Relaxed structures: amorphous Sr49Ti44Ta7 oxide

A learned potential made each cell by melting and quenching, and DFT then relaxed it at 0 K.

A cell of the glass, with its volume free (O61Sr20Ta2Ti18), relaxed in r2SCAN+rVV10:
101
Lattice="11.3958 0 0 0 11.3958 0 0 0 11.3958" pbc="T T T"
Ti 3.725 1.178 0.021
Ti 7.071 10.266 0.126
O 4.787 11.112 0.077
O 1.698 8.993 0.266
O 11.212 10.764 0.374
O 9.061 3.197 0.814
O 9.311 7.069 0.801
Sr 1.789 3.412 1.15
O 4.263 2.417 1.159
O 11.129 5.082 1.311
O 7.622 0.3 1.371
O 2.381 0.529 1.376
Sr 6.713 6.863 1.434
O 4.316 7.863 1.484
Ta 1.327 10.393 1.572
O 6.9 9.291 1.711
Sr 1.95 6.925 1.759
Sr 9.515 9.562 1.997
Sr 6.885 2.835 2.136
O 5.301 4.936 2.057
O 0.017 2.263 2.235
Ti 10.2 3.521 2.182
Ti 10.155 6.43 2.304
O 11.241 7.77 2.738
O 2.64 9.602 2.877
Ti 6.821 10.914 2.928
O 2.667 4.817 3.03
O 0.122 10.499 3.044
Ti 4.307 8.466 3.146
O 8.568 6.459 3.397
Sr 3.782 0.63 3.49
Ti 4.311 5.509 3.481
O 6.16 1.095 3.59
O 9.047 2.993 3.591
O 10.537 4.958 3.619
O 5.578 7.12 3.773
O 5.336 9.953 3.783
O 8.252 10.553 3.911
O 3.138 7.21 3.963
Sr 10.708 1.027 4.197
O 7.015 4.276 4.269
Ti 8.8 4.801 4.467
O 1.713 1.546 4.826
Sr 1.064 8.79 4.75
Sr 7.323 8.276 4.959
Sr 1.102 4.617 5.088
O 4.471 4.78 5.242
Sr 7.296 0.99 5.787
Ti 6.237 4.616 5.945
O 4.033 0.634 6.013
O 9.817 4.338 6.007
O 7.816 5.914 6.009
O 2.772 9.911 6.135
Ti 2.002 0.445 6.18
O 1.455 6.775 6.194
O 0.272 10.958 6.153
O 8.722 10.19 6.547
O 9.62 1.474 6.571
O 6.424 3.037 6.636
Sr 3.857 6.893 6.557
O 5.51 8.819 6.711
O 10.345 7.046 7.024
Ta 4.44 10.334 7.01
Ti 10.096 11.108 7.17
O 0.637 3.578 7.339
Ti 9.172 5.781 7.302
Ti 10.332 3.015 7.499
Sr 4.262 2.6 7.585
O 5.645 5.454 7.641
O 5.955 0.056 7.702
O 2.019 1.278 7.774
Ti 0.774 7.247 7.847
O 0.7 8.916 8.303
O 9.373 4.26 8.43
Sr 7.89 9.211 8.582
O 8.226 6.724 8.742
O 2.562 6.828 8.678
O 3.783 10.348 8.764
O 10.097 10.666 8.893
O 10.923 1.929 8.952
O 2.799 4 8.958
Ti 1.285 2.734 9.129
Ti 6.633 5.835 9.195
Sr 1.288 10.941 9.417
O 0.163 6.386 9.463
Ti 5.604 0.087 9.581
Ti 1.861 5.441 9.745
O 4.684 1.723 9.831
O 6.081 9.594 10.052
O 7.226 0.465 10.156
O 7.042 4.473 10.23
O 0.642 3.97 10.299
O 5.616 6.692 10.371
O 2.08 1.674 10.47
Sr 3.928 8.4 10.499
Sr 10.777 8.547 10.493
Sr 9.684 5.02 10.656
Sr 9.508 0.997 10.882
O 8.639 9.637 11.019
Sr 4.76 4.323 11.062
O 2.684 5.621 11.299

A cell of the glass, with its volume free (O63Sr19Ta4Ti17), relaxed in r2SCAN+rVV10:
103
Lattice="11.3997 0 0 0 11.3997 0 0 0 11.3997" pbc="T T T"
O 6.938 10.153 0.022
O 7.636 7.307 0.297
O 2.53 2.078 0.424
Sr 9.925 6.259 0.626
O 0.332 10.623 0.756
Ti 5.322 9.832 0.893
O 5.96 4.922 0.976
Sr 4.992 2.234 1.15
O 2.085 6.809 1.162
O 8.639 3.99 1.271
O 9.286 8.949 1.254
Sr 11.242 3.067 1.543
O 5.591 8.16 1.738
O 4.547 11.124 1.811
Ti 7.581 8.219 1.959
Ti 10.564 10.239 1.974
O 9.555 0.339 2.109
Sr 2.265 0.424 2.246
O 7.234 1.742 2.496
O 2.401 4.652 2.627
O 11.087 5.324 2.622
O 7.073 9.929 2.694
Sr 4.551 6.083 2.811
Ti 1.175 6.225 2.824
Ti 8.065 3.301 2.883
O 0.264 8.01 2.95
O 8.11 7.061 3.171
O 3.868 2.227 3.341
O 1.088 2.234 3.427
O 2.987 8.049 3.39
O 0.401 10.523 3.413
Ti 7.841 11.384 3.463
O 9.518 2.907 3.798
Ti 2.539 3.256 3.861
O 6.92 4.348 3.961
Ta 1.554 9.033 4.075
Sr 5.074 9.625 4.185
O 2.789 10.573 4.498
O 9.07 10.55 4.508
O 5.879 7.256 4.572
O 6.636 0.276 4.75
O 1.281 6.048 4.702
Sr 10.8 0.929 4.815
Ti 7.255 5.985 4.788
O 3.928 4.498 4.876
Sr 9.893 8.223 4.939
Sr 10.716 4.586 5.221
Sr 5.619 2.447 5.41
O 8.868 6.103 5.525
Ti 2.698 5.452 5.742
O 0.886 8.649 5.718
O 1.673 3.624 5.785
O 3.553 7.073 5.893
O 3.381 1.619 6.232
Ti 2.58 11.295 6.243
O 0.924 0.313 6.547
O 6.427 5.81 6.507
Ti 5.301 7.315 6.492
O 5.772 9.014 6.605
Sr 7.759 10.631 6.868
O 9.54 0.973 6.961
O 9.355 8.809 7.196
Ti 2.764 2.995 7.257
O 5.62 0.75 7.418
O 9.831 3.792 7.369
O 3.102 10.093 7.414
O 2.741 5.013 7.603
O 11.096 6.551 7.624
O 7.217 3.093 7.741
Sr 2.133 7.826 7.726
O 4.556 3.316 7.965
Sr 8.279 5.756 8.017
Ta 8.967 2.269 8.135
O 4.593 6.866 8.329
Ti 10.507 8.084 8.358
Ti 6.033 1.868 8.679
O 1.863 2.459 8.738
Sr 11.396 0.042 8.784
Ti 4.479 5.05 8.764
Sr 4.973 10.2 8.832
O 0.48 9.115 8.883
O 7.624 0.918 8.973
Sr 0.081 4.476 8.954
O 6.961 8.575 9.216
O 6.226 5.097 9.576
O 10.065 2.086 9.667
O 1.629 6.748 9.914
O 9.579 7.545 9.897
O 9.333 10.325 9.932
O 4.659 1.276 9.993
O 2.163 11.295 10.052
Ti 2.818 1.49 10.163
O 8.886 4.85 10.205
O 3.671 4.97 10.384
Ta 8.272 8.91 10.46
O 6.832 2.613 10.836
Sr 5.365 7.074 10.819
Sr 1.727 9.029 11.008
O 4.218 9.242 10.989
Ta 7.279 4.37 11.106
Ti 2.039 5.627 11.176
Sr 8.476 0.822 11.27
O 0.526 4.669 11.304

A cell of the glass, with its volume free (O61Sr20Ta2Ti18), relaxed in r2SCAN+rVV10:
101
Lattice="11.3029 0 0 0 11.3029 0 0 0 11.3029" pbc="T T T"
O 5.938 0.234 0.197
O 9.961 9.685 0.259
Ta 7.849 4.599 0.425
O 7.453 2.664 0.538
O 1.983 4.823 0.451
Ti 9.016 8.193 0.524
Sr 0.783 10.771 0.818
O 9.055 6.129 0.899
O 7.433 8.856 0.954
Ti 1.767 6.551 1.058
O 10.22 1.406 1.162
O 6.318 5.21 1.279
Sr 8.13 11.297 1.334
Sr 11.111 4.045 1.461
O 1.656 8.589 1.687
O 2.171 1.273 2.016
O 4.56 9.051 1.975
Sr 4.348 0.203 2.155
O 0.375 6.299 2.27
O 3.202 6.511 2.351
O 9.708 8.047 2.477
O 8.931 4.31 2.647
Ti 0.365 8.446 2.947
Ti 9.313 6.281 2.992
Ti 3.539 8.272 3.216
O 0.187 10.206 3.197
O 0.868 3.306 3.322
Sr 5.252 5.45 3.337
Sr 6.858 8.793 3.481
Ti 2.212 2.185 3.648
O 6.189 11.236 3.561
Sr 10.534 1.182 3.676
O 8.15 1.83 3.714
O 7.699 6.388 3.821
O 3.541 3.632 3.913
O 8.7 10.569 4.127
Ti 8.296 3.6 4.243
Sr 1.72 5.362 4.186
O 4.807 7.573 4.29
O 1.552 8.018 4.308
O 3.663 9.948 4.255
O 3.905 1.228 4.44
O 6.322 3.567 4.385
O 10.168 6.06 4.614
Ti 7.432 0.515 4.772
O 1.27 1.397 5.026
Ti 4.821 2.775 5.047
O 9.902 3.136 5.101
O 8.447 8.29 5.333
Sr 1.615 10.419 5.395
Ti 4.795 10.941 5.373
Ti 8.429 6.565 5.808
O 6.264 9.978 5.823
O 8.136 4.664 5.866
Ti 9.156 9.882 5.925
O 5.909 1.295 5.973
O 2.985 6.099 6.169
O 10.841 9.553 6.272
O 8.612 0.359 6.368
Ti 10.201 4.506 6.39
O 0.755 4.59 6.435
Sr 0.696 7.33 6.531
O 4.279 3.6 6.588
Sr 4.723 7.868 6.807
O 3.82 10.73 6.943
O 9.782 6.368 7.129
O 7.084 6.785 7.185
Sr 0.43 2.13 7.36
Ta 2.818 4.94 7.649
Sr 6.622 4.274 7.819
O 8.592 9.407 7.789
O 1.225 11.224 7.785
O 9.904 3.697 7.916
Sr 4.042 1.635 8.004
O 2.631 8.481 8.045
Sr 7.002 11.264 8.125
O 2.318 3.237 8.503
Ti 7.709 8.002 8.506
O 4.345 5.473 8.568
O 1.542 6.099 8.602
Ti 2.47 10.3 8.625
O 6.189 8.811 8.9
O 6.148 2.085 9.033
Sr 10.423 10.343 9.143
Sr 10.337 5.643 9.505
Ti 1.893 7.666 9.733
O 3.426 11.293 9.808
O 8.81 7.664 9.94
O 1.312 9.491 9.929
O 0.086 1.414 9.99
O 8.672 0.654 10.053
O 7.231 5.03 10.052
Ti 9.814 1.88 10.738
Ti 6.051 1.924 10.85
Sr 2.232 2.427 10.9
O 9.649 3.766 10.89
O 0.567 7.074 10.862
O 3.224 7.38 10.88
Sr 4.496 5.248 10.998
Sr 5.127 9.24 10.997
O 4.548 2.787 11.267

A cell of the glass, with its volume free (O63Sr19Ta4Ti17), relaxed in r2SCAN+rVV10:
103
Lattice="11.4379 0 0 0 11.4379 0 0 0 11.4379" pbc="T T T"
Sr 10.768 4.832 0.004
Ti 7.084 6.741 0.018
Ti 3.83 8.953 0.016
O 2.926 7.159 0.066
O 5.507 8.047 0.112
O 4.519 1.928 0.332
Sr 2.683 3.415 0.46
O 0.558 9.467 0.503
O 9.583 2.671 0.614
Sr 6.481 3.306 0.607
O 5.535 5.57 0.679
O 2.101 0.553 0.787
O 9.179 9.451 0.91
Ti 3.977 0.369 0.951
Ti 10.62 10.39 1.385
O 10.471 6.787 1.612
O 7.699 7.378 1.61
O 7.428 1.116 1.709
O 3.478 9.348 1.652
O 1.027 4.736 1.935
Sr 1.532 7.861 2.214
Ta 9.091 2.101 2.299
Ti 9.398 7.965 2.35
O 10.144 0.42 2.503
Sr 5.364 7.237 2.543
O 4.728 0.227 2.606
O 8.056 3.824 2.577
O 2.921 3.108 2.981
O 10.776 9.309 2.952
Sr 1.037 1.532 3.055
O 3.317 6.186 3.096
Ti 6.322 0.828 3.25
O 5.728 2.651 3.368
O 10.389 2.729 3.505
Ta 2.14 4.771 3.487
Sr 10.315 5.171 3.643
O 7.078 10.489 3.602
O 9.289 7.468 4.08
Ta 7.015 3.876 4.25
O 6.166 5.486 4.215
O 7.963 1.697 4.369
O 1 6.224 4.374
O 2.116 8.949 4.526
O 5.98 8.2 4.614
Sr 9.262 10.859 4.689
O 2.273 0.526 4.822
O 0.897 3.769 4.817
Sr 3.828 2.383 5.133
Ti 6.157 9.858 5.119
O 5.751 0.555 5.167
O 8.539 4.394 5.262
Sr 11.434 8.13 5.418
Ti 2.712 10.341 5.436
O 3.076 4.82 5.593
Sr 3.871 7.195 5.551
Sr 7.744 6.758 5.795
O 4.425 9.905 5.917
Sr 10.243 2.799 5.984
O 6.193 3.188 6.075
Ti 6.928 1.502 6.219
Ti 1.308 5.263 6.15
O 7.588 9.779 6.335
O 10.716 5.865 6.361
O 10.942 10.362 6.374
O 8.534 0.904 6.914
O 1.803 6.842 6.918
O 5.781 6.937 7.221
O 2.123 10.285 7.224
O 0.64 4.125 7.628
O 11.405 1.462 7.738
Ti 0.482 10.992 7.706
O 6.161 0.711 7.791
O 3.126 2.536 7.858
Sr 4.927 4.273 8.048
Ti 7.409 10.787 7.984
Ti 10.395 5.483 8.12
O 8.583 6.015 8.073
Ta 1.401 2.529 8.584
O 6.121 9.606 8.662
Sr 4.033 11.166 8.672
Ti 5.959 7.7 8.795
O 9.69 3.992 9.093
Sr 1.779 7.809 9.105
O 0.144 9.976 9.141
O 4.208 7.595 9.306
O 1.721 0.692 9.35
O 6.967 3.335 9.39
Ti 7.947 4.79 9.406
O 11.083 6.545 9.404
O 8.455 10.823 9.443
O 6.169 5.932 9.667
Sr 9.585 1.569 9.758
O 3.611 4.76 10.083
O 7.635 7.916 10.145
Sr 9.902 8.636 10.121
O 0.95 3.203 10.247
O 2.588 9.765 10.278
Ti 4.354 6.199 10.756
Ti 1.171 10.971 10.825
O 4.782 10.73 11.136
O 8.263 5.259 11.166
O 10.922 0.174 11.302
Sr 7.044 10.118 11.423

A cell of the glass, with its volume free (O61Sr20Ta2Ti18), relaxed in r2SCAN+rVV10:
101
Lattice="11.3948 0 0 0 11.3948 0 0 0 11.3948" pbc="T T T"
O 4.304 1.742 0.198
O 3.512 10.338 0.22
Sr 5.977 11.219 0.214
Ti 10.654 4.232 0.324
O 11.302 5.906 0.404
O 2.175 7.982 0.478
Ti 8.988 0.197 0.775
Ti 3.859 8.48 0.792
Ti 3.007 0.55 0.952
Ti 4.085 3.405 1.033
Sr 7.519 7.679 1.082
O 7.995 10.133 1.073
O 4.663 6.683 1.196
O 9.225 4.248 1.323
O 7.913 1.497 1.463
O 2.691 4.622 1.581
O 0.22 3.465 1.842
O 5.58 3.75 1.818
O 10.092 7.927 1.75
O 10.279 0.098 2.043
Sr 0.636 9.608 2.016
O 3.111 2.253 2.444
O 4.869 11.337 2.428
O 2.105 11.333 2.476
O 3.953 8.806 2.569
Ti 1.763 3.54 2.791
Sr 9.759 2.433 3.122
Sr 11.162 6.261 3.235
O 6.65 8.677 3.284
Sr 8.889 9.774 3.296
Sr 3.732 6.363 3.472
Sr 5.702 1.974 3.565
Ta 5.26 9.872 3.614
O 1.763 7.871 3.989
Ti 2.299 0.801 4.102
O 1.856 4.716 4.132
O 0.972 1.988 4.351
O 11.029 9.444 4.452
O 6.473 11.199 4.573
O 9.09 7.394 4.67
O 9.944 4.556 4.763
O 3.646 1.484 5.047
O 8.88 1.295 5.11
O 4.57 9.319 5.263
O 1.925 10.708 5.346
O 6.533 3.232 5.399
O 5.203 6.07 5.423
Ta 1.211 8.879 5.437
Sr 6.794 7.814 5.745
Ti 9.487 5.909 5.801
O 8.452 9.9 5.787
O 11.258 7.11 5.858
Ti 7.711 0.206 5.956
Ti 9.825 8.655 6.03
Sr 2.148 3.391 6.282
O 7.805 5.559 6.303
Sr 11.085 0.498 6.433
Ti 5.92 4.561 6.385
Sr 8.569 3.107 6.834
Sr 4.161 11.217 6.796
O 11.217 9.501 6.963
O 4.193 4.237 7.065
O 1.903 7.936 7.05
O 6.436 0.732 7.257
Sr 3.893 6.689 7.423
O 9.133 7.812 7.409
O 8.905 0.51 7.611
O 10.315 5.367 7.583
Ti 0.445 6.792 7.719
O 11.373 2.645 7.804
O 6.688 4.134 8.081
O 6.141 7.593 8.13
O 1.406 5.276 8.172
O 2.66 1.676 8.312
O 4.117 9.629 8.626
O 0.459 0.088 8.818
Ti 11.201 4.114 8.782
Ti 7.536 0.462 8.93
Sr 4.789 2.799 8.924
Sr 8.114 6.109 8.855
Sr 9.794 9.761 9.117
Ti 5.541 8.819 9.293
O 6.905 10.165 9.277
Ti 1.232 1.563 9.386
O 0.26 7.437 9.37
Sr 1.858 9.575 9.727
O 4.077 7.064 9.844
O 6.61 1.622 9.91
O 9.721 4.136 9.971
O 8.952 0.384 10.3
O 0.791 3.475 10.259
O 9.047 7.734 10.531
Sr 2.065 5.759 10.719
O 4.294 4.387 10.766
O 6.866 5.826 10.929
Ti 5.115 6.052 10.968
O 1.745 0.915 11.096
O 11.197 9.422 11.114
O 5.584 8.701 11.203
Sr 7.416 3.416 11.386
Ti 10.591 7.739 11.362

A cell of the glass, with its volume free (O61Sr20Ta2Ti18), relaxed in r2SCAN+rVV10:
101
Lattice="11.4657 0 0 0 11.4657 0 0 0 11.4657" pbc="T T T"
O 1.955 1.033 0.097
O 2.41 6.983 0.091
O 0.983 9.772 0.094
Sr 10.501 2.993 0.211
Ti 3.923 6.062 0.361
Ti 0.403 11.44 0.406
O 8.074 1.995 0.496
O 7.502 10.209 0.479
O 10.071 8.147 0.593
O 9.185 5.368 0.675
Ti 10.674 6.355 0.912
O 4.234 10.34 0.861
O 0.666 4.83 1.012
Ti 3.392 0.563 1.173
O 4.528 1.855 1.402
O 6.477 3.936 1.73
Sr 2.437 8.862 1.732
O 4.648 7.009 1.914
O 11.057 0.194 2.01
Sr 7.071 6.305 1.981
Ta 7.838 2.678 2.23
O 9.569 3.252 2.481
O 3.158 4.902 2.495
Ti 1.296 5.293 2.65
O 2.694 0.133 2.749
O 11.045 6.331 2.744
O 8.012 8.37 2.685
Sr 8.796 10.753 2.655
O 7.416 1.171 3.237
O 1.998 6.993 3.197
Sr 4.678 3.144 3.406
Ti 3.846 6.447 3.491
O 0.843 4.067 3.942
Sr 0.791 0.869 4.111
O 5.35 5.494 4.233
O 7.414 3.665 4.35
O 4.092 8.056 4.418
Sr 4.126 10.614 4.449
Sr 9.918 4.46 4.497
Ti 8.138 8.296 4.455
O 8.108 6.337 4.565
O 6.865 9.891 4.554
O 9.662 9.158 4.746
Sr 0.352 7.86 4.942
O 1.475 10.051 4.999
O 10.102 1.698 5.08
O 2.875 3.102 5.17
Ti 6.847 5.132 5.196
O 5.147 1.518 5.414
O 2.898 5.854 5.573
Ti 1.505 4.48 5.674
Sr 7.53 1.554 5.785
O 0.15 5.666 5.932
Ti 3.672 7.532 6.225
O 2.922 0.306 6.286
Ti 3.652 1.949 6.309
Ti 6.431 9.618 6.294
O 7.559 8.231 6.51
O 4.671 9.453 6.615
Ti 10.535 1.965 6.762
O 0.683 3.217 6.877
O 2.275 8.332 6.936
Ta 1.47 10.312 6.931
O 0.359 0.442 6.951
O 9.26 3.576 6.955
O 6.665 4.73 6.966
Sr 9.396 10.096 7.128
O 7.005 10.971 7.298
O 0.007 9.206 7.474
O 4.64 6.948 7.599
O 9.373 0.992 7.695
O 3.771 2.374 8.089
Ti 7.843 3.788 8.238
Sr 10.997 5.08 8.231
Sr 4.773 11.418 8.33
O 6.988 2.318 8.511
Sr 4.306 4.805 8.568
O 2.388 10.538 8.62
Sr 6.699 7.438 8.773
O 9.036 6.455 8.936
O 2.017 5.845 8.953
Sr 1.516 1.561 9.087
Sr 3.244 8.181 9.352
O 9.191 3.876 9.702
O 6.857 4.89 9.655
O 8.95 9.381 9.712
Sr 11.309 8.549 9.824
O 5.427 9.409 9.803
Sr 8.383 0.591 9.879
O 0.723 3.641 9.973
Ti 8.481 5.518 10.311
O 5.74 0.516 10.505
Ti 1.563 5.117 10.535
O 4.853 6.618 10.47
O 10.824 0.649 10.577
O 11.357 6.258 10.616
Sr 5.77 2.892 11.046
O 3.371 4.452 11.016
O 7.555 7.224 11.132
Ti 5.744 10.385 11.246
Ti 8.493 8.737 11.325
